Relaxed structures from a DFT study of an O vacancy near the interface of Al2O3 on Si(001)

They can include metastable forms and reference structures, such as a clean host or a free molecule. Learned potentials proposed many of the starting structures, and made any amorphous part.

A periodic cell (Al54H4O92Si104), relaxed in r2SCAN:
254
Lattice="10.8885 0 0 0 10.8885 0 0.0498 0.3116 31.9149" pbc="T T T"
O 1.462 4.263 0.021
O 4.033 7.104 0.109
Si 0.239 5.302 0.519
Si 5.103 5.928 0.529
Si 6.002 10.434 0.5
Si 8.365 2.583 0.557
Si 7.736 8.768 0.637
Si 10.689 0.434 0.684
Si 2.567 3.199 0.682
Si 3.038 8.264 0.712
Si 6.864 1.341 1.847
Si 1.382 6.968 1.803
Si 6.806 6.977 1.834
Si 1.433 1.555 1.942
Si 9.571 4.169 1.871
Si 9.49 9.696 1.887
Si 4.104 4.347 1.978
Si 4.31 9.683 2.001
Si 5.515 2.847 3.149
Si 2.843 0.166 3.227
Si 8.21 5.596 3.155
Si 0.036 8.318 3.172
Si 8.207 0.14 3.349
Si 0.014 2.859 3.314
Si 2.709 5.666 3.306
Si 5.545 8.272 3.368
Si 6.862 4.223 4.537
Si 1.422 9.681 4.544
Si 4.158 1.545 4.594
Si 1.387 4.252 4.637
Si 9.562 6.961 4.558
Si 9.572 1.505 4.676
Si 4.11 6.963 4.668
Si 6.883 9.645 4.704
Si 5.499 5.566 5.942
Si 0.079 0.132 5.958
Si 5.494 0.165 5.982
Si 2.776 2.883 5.961
Si 8.201 2.897 5.971
Si 0.027 5.618 5.966
Si 2.755 8.345 5.973
Si 8.252 8.288 6.008
Si 1.421 1.505 7.325
Si 6.859 1.525 7.344
Si 4.142 4.232 7.318
Si 9.567 4.25 7.333
Si 6.855 6.926 7.33
Si 1.407 6.972 7.331
Si 4.12 9.69 7.337
Si 9.617 9.672 7.334
Si 2.765 0.147 8.702
Si 8.246 0.151 8.679
Si 0.044 2.868 8.677
Si 5.489 2.888 8.689
Si 2.789 5.6 8.671
Si 8.218 5.593 8.706
Si 0.067 8.33 8.703
Si 5.494 8.312 8.677
Si 4.135 1.514 10.028
Si 1.417 4.236 10.019
Si 9.58 6.983 10.041
Si 6.88 9.671 10.028
Si 9.583 1.51 10.075
Si 6.859 4.232 10.059
Si 4.147 6.947 10.057
Si 1.408 9.679 10.085
Si 5.536 0.179 11.356
Si 2.762 2.855 11.373
Si 8.189 2.859 11.429
Si 0.06 5.618 11.36
Si 5.547 5.617 11.43
Si 2.776 8.299 11.414
Si 8.226 8.322 11.425
Si 0.042 0.144 11.461
Si 4.176 4.184 12.685
Si 9.554 4.292 12.694
Si 4.2 9.689 12.67
Si 1.421 1.524 12.791
Si 6.844 1.486 12.827
Si 1.398 6.936 12.774
Si 6.917 6.969 12.843
Si 9.537 9.681 12.837
Si 10.861 2.943 14.039
Si 2.837 5.522 14.003
Si 2.87 11.001 14.049
Si 5.544 8.419 14.099
Si 5.467 2.871 14.157
Si 8.289 5.573 14.213
Si 10.897 8.282 14.156
Si 8.163 0.141 14.259
Si 4.173 6.963 15.262
Si 1.449 4.196 15.354
Si 1.462 9.677 15.359
Si 4.106 1.493 15.548
Si 9.525 1.642 15.491
Si 6.853 4.195 15.53
Si 9.611 6.946 15.665
Si 6.782 9.684 15.712
Si 0.482 0.602 16.407
Si 2.162 2.297 16.57
Si 2.696 8.138 16.607
Si 0.528 5.817 16.741
Si 5.713 5.898 16.652
Si 8.004 2.716 17.008
Si 7.995 8.097 17.016
Si 5.601 0.449 17.065
O 1.582 7.028 17.137
O 6.868 6.913 17.282
O 6.991 1.386 17.491
H 0.162 0.321 17.836
H 4.935 5.345 17.778
O 3.605 8.709 17.803
O 2.173 2.382 18.233
O 0.442 5.061 18.192
O 8.415 3.35 18.418
O 8.57 8.731 18.38
O 5.18 0.404 18.702
Al 1.609 0.878 19.279
Al 1.002 3.64 19.254
O 1.516 10.053 19.305
Al 7.03 0.849 19.364
Al 3.736 8.232 19.456
O 8.787 0.589 19.601
O 5.431 7.583 19.63
O 0.326 2.05 19.684
O 2.427 4.656 19.684
Al 1.122 6.053 19.768
O 5.308 4.714 19.851
O 7.908 5.595 19.866
Al 8.655 9.601 19.921
O 2.233 7.47 19.995
Al 7.786 3.764 20.077
Al 6.23 6.109 20.097
O 10.678 7.228 20.116
O 6.65 2.341 20.185
O 6.909 10.117 20.224
Al 4.39 0.202 20.363
Al 0.862 8.792 20.362
O 2.884 1.107 20.516
O 0.143 4.703 20.536
Al 9.845 1.547 20.64
Al 3.84 4.45 20.655
Al 9.127 6.601 20.735
O 4.268 9.402 20.678
O 10.172 9.639 20.812
Al 6.016 8.722 20.957
O 8.079 8.094 21.1
O 9.078 3.069 21.183
O 4.16 3.05 21.733
O 5.3 0.752 21.781
Al 5.91 2.51 21.831
O 6.103 6.598 21.833
O 6.934 4.057 22.026
O 10.638 0.915 22.058
Al 2.756 1.962 22.074
O 3.383 5.531 22.057
O 1.377 9.204 22.129
Al 10.484 4.394 22.173
O 1.492 3.207 22.319
O 9.085 5.653 22.26
Al 10.642 10.022 22.529
O 6.199 9.171 22.723
Al 4.658 6.45 22.822
Al 8.163 8.472 22.9
Al 6.618 10.971 22.922
O 7.232 1.753 22.963
Al 8.307 3.139 22.983
Al 2.171 4.675 23.041
O 0.706 5.62 23.071
Al 7.207 5.57 23.114
O 9.962 8.329 23.198
O 3.991 7.964 23.296
O 8.303 10.266 23.263
O 2.153 0.954 23.363
Al 2.422 8.746 23.427
O 10.053 3.131 23.473
Al 0.373 1.745 23.595
O 5.481 5.485 24.008
Al 10.867 7 23.961
O 7.623 7.162 23.966
O 7.942 4.348 24.316
Al 4.953 9.23 24.296
O 10.707 10.837 24.256
O 3.009 4.067 24.428
O 5.649 10.918 24.46
O 1.442 7.838 24.587
Al 4.808 4.055 24.73
O 3.183 9.777 24.704
Al 9.097 10.493 24.854
Al 2.192 0.455 25.125
Al 5.095 1.599 25.058
O 1.032 2.042 25.346
O 10.223 6.16 25.366
Al 8.845 5.063 25.611
Al 7.375 7.686 25.663
O 5.695 8.336 25.653
O 8.537 9.05 25.705
O 3.454 1.574 25.764
Al 2.321 3.158 25.884
O 8.54 0.609 26.212
Al 1.974 8.427 26.218
O 1.429 10.211 26.436
O 4.455 4.337 26.528
O 1.83 4.928 26.506
O 7.692 6.097 26.452
O 5.869 1.979 26.639
O 9.85 4.222 26.822
O 3.454 7.439 26.765
Al 0.271 5.731 26.913
Al 3.364 5.695 27.064
Al 7.35 1.359 27.23
O 0.779 7.509 27.193
Al 5.161 8.116 27.427
Al 8.22 9.747 27.382
Al 4.705 2.859 27.698
O 7.238 8.284 27.675
Al 0.398 10.865 27.738
O 2.688 2.907 27.776
Al 9.665 2.983 28.014
O 9.933 9.717 27.966
O 7.959 2.645 28.214
Al 7.594 6.585 28.181
O 10.602 1.518 28.348
O 5.641 6.551 28.276
O 7.059 10.87 28.263
O 4.667 9.427 28.397
O 9.418 6.887 28.543
Al 10.63 8.125 28.497
O 0.506 5.215 28.68
O 4.402 1.355 28.811
Al 1.892 4.191 28.941
O 3.287 5.294 28.865
O 1.778 10.933 28.935
Al 2.676 1.539 28.969
O 5.579 3.776 28.98
Al 5.436 10.758 29.134
O 7.948 5.221 29.301
Al 4.978 5.403 29.419
Al 7.259 3.64 29.549
Al 9.799 5.408 29.623
O 9.904 3.516 29.702
O 1.627 2.676 29.943
O 0.562 8.561 29.9
Al 10.829 2.062 30.193
Al 1.39 9.932 30.377
O 5.695 10.922 30.852
O 0.371 0.41 31.035
O 5.52 5.562 31.033
O 7.526 3.17 31.172
O 10.289 6.02 31.168
H 8.206 8.707 31.166
H 3.446 2.897 31.523
O 2.618 9.627 31.501
O 9.776 1.98 31.891

A periodic cell (Al54H4O92Si104, charge +1, net moment 1 μB), relaxed in r2SCAN:
254
Lattice="10.8885 0 0 0 10.8885 0 0.0498 0.3116 31.9149" pbc="T T T"
O 1.464 4.263 0.025
O 4.031 7.103 0.112
Si 0.238 5.299 0.516
Si 5.1 5.927 0.524
Si 6.002 10.431 0.497
Si 8.364 2.58 0.553
Si 7.736 8.766 0.632
Si 10.687 0.432 0.68
Si 2.568 3.196 0.678
Si 3.036 8.265 0.709
Si 6.863 1.339 1.844
Si 1.38 6.967 1.799
Si 6.805 6.976 1.828
Si 1.433 1.554 1.938
Si 9.57 4.166 1.867
Si 9.488 9.694 1.884
Si 4.102 4.346 1.977
Si 4.31 9.681 1.999
Si 5.514 2.845 3.145
Si 2.842 0.165 3.222
Si 8.209 5.594 3.15
Si 0.035 8.317 3.168
Si 8.205 0.138 3.346
Si 0.014 2.857 3.31
Si 2.706 5.666 3.303
Si 5.545 8.269 3.365
Si 6.861 4.221 4.53
Si 1.421 9.68 4.537
Si 4.157 1.544 4.588
Si 1.385 4.251 4.631
Si 9.56 6.959 4.551
Si 9.572 1.503 4.669
Si 4.109 6.962 4.662
Si 6.882 9.643 4.699
Si 5.498 5.564 5.939
Si 0.077 0.129 5.955
Si 5.492 0.164 5.98
Si 2.775 2.881 5.959
Si 8.2 2.896 5.967
Si 0.024 5.617 5.964
Si 2.753 8.345 5.971
Si 8.251 8.286 6.006
Si 1.419 1.503 7.317
Si 6.858 1.524 7.335
Si 4.14 4.231 7.311
Si 9.565 4.248 7.327
Si 6.853 6.925 7.322
Si 1.405 6.971 7.323
Si 4.119 9.689 7.332
Si 9.615 9.67 7.328
Si 2.762 0.147 8.704
Si 8.243 0.15 8.679
Si 0.043 2.866 8.678
Si 5.488 2.886 8.689
Si 2.787 5.599 8.671
Si 8.215 5.592 8.707
Si 0.066 8.328 8.704
Si 5.494 8.31 8.678
Si 4.134 1.513 10.023
Si 1.416 4.235 10.013
Si 9.578 6.981 10.036
Si 6.879 9.67 10.024
Si 9.58 1.509 10.069
Si 6.857 4.229 10.054
Si 4.146 6.945 10.052
Si 1.407 9.678 10.08
Si 5.534 0.178 11.361
Si 2.76 2.855 11.38
Si 8.187 2.858 11.435
Si 0.058 5.614 11.363
Si 5.543 5.614 11.437
Si 2.777 8.299 11.419
Si 8.225 8.322 11.431
Si 0.039 0.143 11.465
Si 4.176 4.178 12.688
Si 9.553 4.29 12.693
Si 4.198 9.689 12.671
Si 1.418 1.521 12.788
Si 6.839 1.486 12.826
Si 1.396 6.935 12.769
Si 6.915 6.965 12.839
Si 9.533 9.685 12.836
Si 10.856 2.939 14.049
Si 2.832 5.521 14.015
Si 5.544 8.421 14.111
Si 2.87 11.003 14.06
Si 5.464 2.87 14.176
Si 8.287 5.569 14.221
Si 10.897 8.281 14.16
Si 8.157 0.141 14.268
Si 4.179 6.956 15.259
Si 1.451 4.184 15.355
Si 1.458 9.678 15.357
Si 9.519 1.638 15.494
Si 6.857 4.193 15.536
Si 4.103 1.49 15.558
Si 9.611 6.945 15.657
Si 6.779 9.69 15.716
Si 0.468 0.59 16.425
Si 2.153 2.287 16.593
Si 2.7 8.14 16.615
Si 0.531 5.813 16.746
Si 5.713 5.897 16.666
Si 8.004 2.711 17.032
Si 8.001 8.099 17.025
Si 5.597 0.453 17.094
O 1.583 7.028 17.115
O 6.872 6.917 17.269
O 6.987 1.387 17.501
H 0.128 0.295 17.845
H 4.941 5.343 17.794
O 3.615 8.706 17.802
O 2.177 2.378 18.247
O 0.445 5.059 18.186
O 8.426 3.352 18.429
O 8.584 8.737 18.374
O 5.172 0.406 18.719
Al 1.618 0.884 19.309
Al 0.984 3.65 19.282
O 1.527 10.061 19.297
Al 7.032 0.844 19.395
Al 3.751 8.23 19.461
O 8.788 0.587 19.611
O 5.446 7.583 19.623
O 0.325 2.049 19.695
O 2.412 4.664 19.698
O 5.295 4.727 19.847
Al 1.125 6.064 19.782
O 7.914 5.593 19.87
Al 8.663 9.592 19.932
O 2.241 7.478 19.985
Al 7.8 3.764 20.103
Al 6.235 6.106 20.109
O 10.685 7.244 20.112
O 6.655 2.348 20.19
O 6.914 10.102 20.218
Al 4.386 0.201 20.394
Al 0.873 8.803 20.365
O 2.882 1.109 20.547
O 0.102 4.73 20.521
Al 9.85 1.533 20.659
Al 3.835 4.457 20.664
Al 9.15 6.581 20.745
O 4.276 9.396 20.687
O 10.185 9.652 20.811
Al 6.025 8.711 20.967
O 8.101 8.088 21.101
O 9.092 3.059 21.196
O 4.165 3.055 21.738
O 5.323 0.752 21.785
Al 5.916 2.515 21.843
O 6.113 6.614 21.834
O 6.947 4.062 22.019
O 10.638 0.911 22.081
Al 2.731 2.005 22.084
O 3.399 5.552 22.057
O 1.386 9.212 22.132
O 1.499 3.286 22.248
Al 10.527 4.38 22.184
O 9.098 5.639 22.272
Al 10.642 10.015 22.539
O 6.212 9.174 22.727
Al 4.675 6.46 22.832
Al 8.17 8.468 22.903
Al 6.637 10.975 22.929
O 7.249 1.758 22.965
Al 8.328 3.142 22.988
Al 2.186 4.708 23.043
O 0.719 5.645 23.069
Al 7.224 5.568 23.12
O 9.97 8.33 23.201
O 4 7.966 23.308
O 8.319 10.264 23.26
O 2.123 1.015 23.382
Al 2.434 8.753 23.431
O 10.077 3.125 23.491
Al 0.338 1.702 23.656
O 5.493 5.479 24.005
Al 10.876 7.009 23.974
O 7.63 7.16 23.97
O 7.953 4.343 24.319
Al 4.964 9.241 24.297
O 10.701 10.827 24.276
O 3.005 4.056 24.421
O 5.677 10.923 24.469
O 1.451 7.854 24.598
Al 4.808 4.053 24.728
O 3.204 9.821 24.66
Al 9.088 10.484 24.864
Al 2.214 0.461 25.135
Al 5.111 1.603 25.059
O 1.025 2.024 25.395
O 10.23 6.159 25.371
Al 8.85 5.063 25.615
Al 7.372 7.682 25.667
O 5.694 8.337 25.656
O 8.534 9.043 25.711
O 3.468 1.585 25.766
Al 2.321 3.158 25.892
O 8.543 0.606 26.217
Al 1.964 8.412 26.243
O 1.452 10.2 26.438
O 4.451 4.335 26.524
O 1.832 4.927 26.508
O 7.693 6.094 26.454
O 5.877 1.983 26.64
O 9.851 4.223 26.827
O 3.452 7.438 26.769
Al 0.271 5.723 26.921
Al 3.366 5.693 27.068
Al 7.353 1.355 27.235
O 0.773 7.5 27.208
Al 5.163 8.115 27.431
Al 8.222 9.741 27.39
Al 4.705 2.854 27.696
O 7.236 8.28 27.681
Al 0.405 10.866 27.728
O 2.69 2.906 27.782
Al 9.667 2.979 28.015
O 9.94 9.716 27.964
O 7.962 2.639 28.219
Al 7.593 6.581 28.185
O 10.605 1.515 28.349
O 5.639 6.546 28.275
O 7.06 10.865 28.266
O 4.664 9.422 28.404
Al 10.626 8.123 28.51
O 9.413 6.886 28.554
O 0.505 5.208 28.687
O 4.404 1.351 28.809
Al 1.894 4.187 28.945
O 3.286 5.293 28.869
O 1.777 10.931 28.935
Al 2.679 1.536 28.971
O 5.577 3.771 28.98
Al 5.436 10.754 29.132
O 7.945 5.215 29.304
Al 4.979 5.398 29.417
Al 7.257 3.634 29.547
Al 9.796 5.402 29.625
O 9.903 3.51 29.707
O 0.558 8.556 29.914
O 1.631 2.672 29.95
Al 10.832 2.057 30.186
Al 1.389 9.93 30.374
O 5.693 10.921 30.853
O 0.369 0.408 31.036
O 5.517 5.558 31.034
O 7.519 3.167 31.175
O 10.283 6.016 31.172
H 8.211 8.703 31.164
H 3.453 2.895 31.525
O 2.615 9.633 31.506
O 9.774 1.977 31.897

A periodic cell (Al54H4O92Si104, charge +1, net moment 1 μB), relaxed in r2SCAN:
254
Lattice="10.8885 0 0 0 10.8885 0 0.0498 0.3116 31.9149" pbc="T T T"
O 4.066 7.098 0.098
Si 0.276 5.31 0.498
Si 6.026 10.442 0.492
Si 8.385 2.58 0.575
Si 5.136 5.932 0.552
Si 7.756 8.773 0.627
Si 10.707 0.422 0.698
Si 2.594 3.217 0.656
Si 3.07 8.259 0.702
Si 1.412 6.967 1.797
Si 6.839 6.984 1.838
Si 6.883 1.338 1.854
Si 1.462 1.567 1.923
Si 9.611 4.17 1.859
Si 9.506 9.688 1.893
Si 4.121 4.349 1.981
Si 4.334 9.687 1.989
Si 8.245 5.596 3.148
Si 2.867 0.172 3.214
Si 5.533 2.846 3.15
Si 0.06 8.312 3.169
Si 0.044 2.859 3.309
Si 2.729 5.666 3.309
Si 8.227 0.136 3.355
Si 5.568 8.277 3.365
Si 6.889 4.223 4.529
Si 1.447 9.683 4.533
Si 4.179 1.542 4.593
Si 1.41 4.25 4.639
Si 9.588 6.957 4.558
Si 9.599 1.505 4.67
Si 4.135 6.965 4.664
Si 6.903 9.644 4.708
Si 5.525 5.566 5.936
Si 0.103 0.129 5.952
Si 5.515 0.164 5.984
Si 2.799 2.88 5.961
Si 8.225 2.895 5.965
Si 0.05 5.615 5.968
Si 2.778 8.346 5.967
Si 8.275 8.284 6.007
Si 1.444 1.501 7.323
Si 6.883 1.524 7.34
Si 4.168 4.23 7.313
Si 9.589 4.246 7.332
Si 6.878 6.923 7.328
Si 1.431 6.971 7.327
Si 4.142 9.687 7.335
Si 9.641 9.669 7.329
Si 2.787 0.144 8.701
Si 8.269 0.147 8.674
Si 0.066 2.864 8.675
Si 5.512 2.885 8.686
Si 2.813 5.598 8.666
Si 8.239 5.588 8.704
Si 0.09 8.327 8.7
Si 5.516 8.308 8.674
Si 4.159 1.509 10.025
Si 1.441 4.232 10.014
Si 9.604 6.978 10.038
Si 6.903 9.667 10.024
Si 9.605 1.505 10.072
Si 6.88 4.227 10.058
Si 4.17 6.943 10.055
Si 1.43 9.675 10.083
Si 5.558 0.172 11.354
Si 2.785 2.851 11.37
Si 8.211 2.853 11.425
Si 0.084 5.612 11.357
Si 5.568 5.612 11.428
Si 2.798 8.294 11.412
Si 8.247 8.315 11.421
Si 0.063 0.139 11.459
Si 4.196 4.18 12.685
Si 9.576 4.287 12.69
Si 4.223 9.681 12.669
Si 1.443 1.519 12.786
Si 6.865 1.48 12.824
Si 1.42 6.931 12.772
Si 6.939 6.962 12.84
Si 9.559 9.672 12.831
Si 10.882 2.937 14.034
Si 2.857 5.518 14.006
Si 2.891 10.996 14.045
Si 5.563 8.406 14.1
Si 5.491 2.868 14.154
Si 8.312 5.568 14.209
Si 0.029 8.274 14.153
Si 8.184 11.018 14.251
Si 4.196 6.949 15.272
Si 1.463 4.193 15.354
Si 1.488 9.664 15.354
Si 4.124 1.493 15.541
Si 9.551 1.625 15.481
Si 6.88 4.189 15.529
Si 9.631 6.94 15.664
Si 6.805 9.673 15.706
Si 0.514 0.593 16.398
Si 2.179 2.297 16.562
Si 2.714 8.126 16.609
Si 0.544 5.812 16.747
Si 5.741 5.886 16.661
Si 5.619 0.44 17.041
Si 8.036 2.699 16.989
Si 8.016 8.087 17.015
O 1.599 7.02 17.148
O 6.888 6.908 17.299
O 7.009 1.379 17.486
H 0.201 0.325 17.837
H 4.98 5.331 17.8
O 3.605 8.7 17.82
O 2.159 2.385 18.231
O 0.455 5.064 18.213
O 8.464 3.322 18.408
O 8.587 8.709 18.391
O 5.196 0.397 18.69
Al 0.99 3.62 19.247
Al 7.033 0.83 19.336
Al 1.603 0.865 19.253
O 1.521 10.039 19.334
Al 3.721 8.208 19.463
O 8.788 0.571 19.602
O 0.33 2.034 19.702
O 2.4 4.619 19.746
O 5.413 7.545 19.658
Al 1.103 6.028 19.788
O 5.276 4.67 19.904
O 7.894 5.564 19.877
Al 8.657 9.59 19.917
Al 7.83 3.735 20.041
O 2.223 7.443 20.017
Al 6.208 6.066 20.109
O 10.666 7.208 20.147
O 6.672 2.331 20.167
O 6.91 10.104 20.22
Al 4.388 11.072 20.329
Al 0.856 8.773 20.369
O 2.892 1.111 20.496
Al 9.846 1.523 20.64
O 0.11 4.674 20.555
Al 3.812 4.417 20.704
Al 9.105 6.591 20.739
O 4.267 9.389 20.675
O 10.165 9.623 20.825
Al 6.015 8.713 20.944
O 8.059 8.08 21.114
O 9.05 3.027 21.21
O 5.307 0.744 21.749
Al 5.906 2.511 21.774
O 4.151 3.024 21.819
O 6.102 6.558 21.852
O 10.633 0.904 22.067
Al 2.736 1.918 22.069
O 6.915 4.04 22.054
O 3.359 5.494 22.109
O 1.368 9.185 22.139
Al 10.443 4.382 22.19
O 9.058 5.646 22.277
O 1.469 3.156 22.386
Al 10.645 10.011 22.534
O 6.177 9.16 22.729
Al 4.649 6.431 22.817
Al 8.146 8.48 22.908
Al 6.584 10.965 22.914
Al 8.26 3.122 23.017
O 7.087 1.793 23.087
Al 2.147 4.636 23.083
O 0.682 5.581 23.112
Al 7.219 5.569 23.109
O 9.942 8.333 23.22
O 8.277 10.296 23.25
O 3.972 7.935 23.301
O 2.156 0.915 23.367
Al 2.404 8.72 23.434
O 10.009 3.117 23.492
Al 0.366 1.76 23.577
O 5.471 5.484 24.032
Al 10.844 6.99 23.975
O 7.608 7.164 23.976
O 7.902 4.341 24.349
Al 4.931 9.176 24.294
O 10.709 10.829 24.262
O 3.035 3.998 24.457
O 5.611 10.877 24.467
O 1.426 7.818 24.595
O 3.162 9.745 24.727
Al 9.082 10.521 24.843
Al 4.749 4.192 24.868
Al 2.128 0.429 25.118
Al 5.046 1.448 25.18
O 1.013 2.039 25.342
O 10.187 6.167 25.383
Al 8.822 5.06 25.635
Al 7.361 7.686 25.673
O 5.672 8.312 25.664
O 8.482 9.09 25.695
O 3.422 1.568 25.758
Al 2.255 3.164 25.932
O 8.526 0.677 26.164
Al 1.962 8.43 26.221
O 1.404 10.211 26.445
O 1.813 4.951 26.464
O 7.659 6.093 26.466
O 5.869 2.08 26.596
O 4.452 4.392 26.6
O 9.844 4.221 26.834
O 3.434 7.444 26.798
Al 0.249 5.732 26.926
Al 3.294 5.72 27.142
Al 7.356 1.407 27.208
O 0.769 7.507 27.191
Al 5.147 8.114 27.445
Al 8.19 9.752 27.381
O 7.23 8.285 27.684
O 2.677 2.935 27.799
Al 4.689 2.898 27.756
Al 0.381 10.854 27.764
Al 9.664 2.984 28.034
O 9.901 9.717 27.95
O 7.946 2.669 28.224
Al 7.584 6.586 28.198
O 7.023 10.902 28.201
O 5.627 6.564 28.31
O 10.582 1.506 28.363
O 4.66 9.451 28.38
O 9.421 6.869 28.516
Al 10.612 8.127 28.486
O 0.518 5.21 28.686
O 4.399 1.366 28.78
O 3.272 5.295 28.926
O 1.78 10.928 28.93
Al 2.665 1.536 28.973
O 5.576 3.794 29.013
Al 1.874 4.201 29.098
Al 5.433 10.767 29.136
O 7.949 5.229 29.319
Al 4.978 5.425 29.467
Al 7.258 3.654 29.583
Al 9.8 5.411 29.632
O 9.917 3.519 29.713
O 0.554 8.577 29.872
O 1.619 2.636 29.972
Al 10.808 2.04 30.222
Al 1.398 9.924 30.382
O 5.719 10.947 30.838
O 0.375 0.389 31.041
O 5.563 5.554 31.06
O 7.546 3.161 31.185
O 10.314 6.041 31.155
H 8.229 8.712 31.154
H 3.486 2.929 31.494
O 2.651 9.603 31.469
O 1.554 4.594 31.848
O 9.789 1.966 31.89
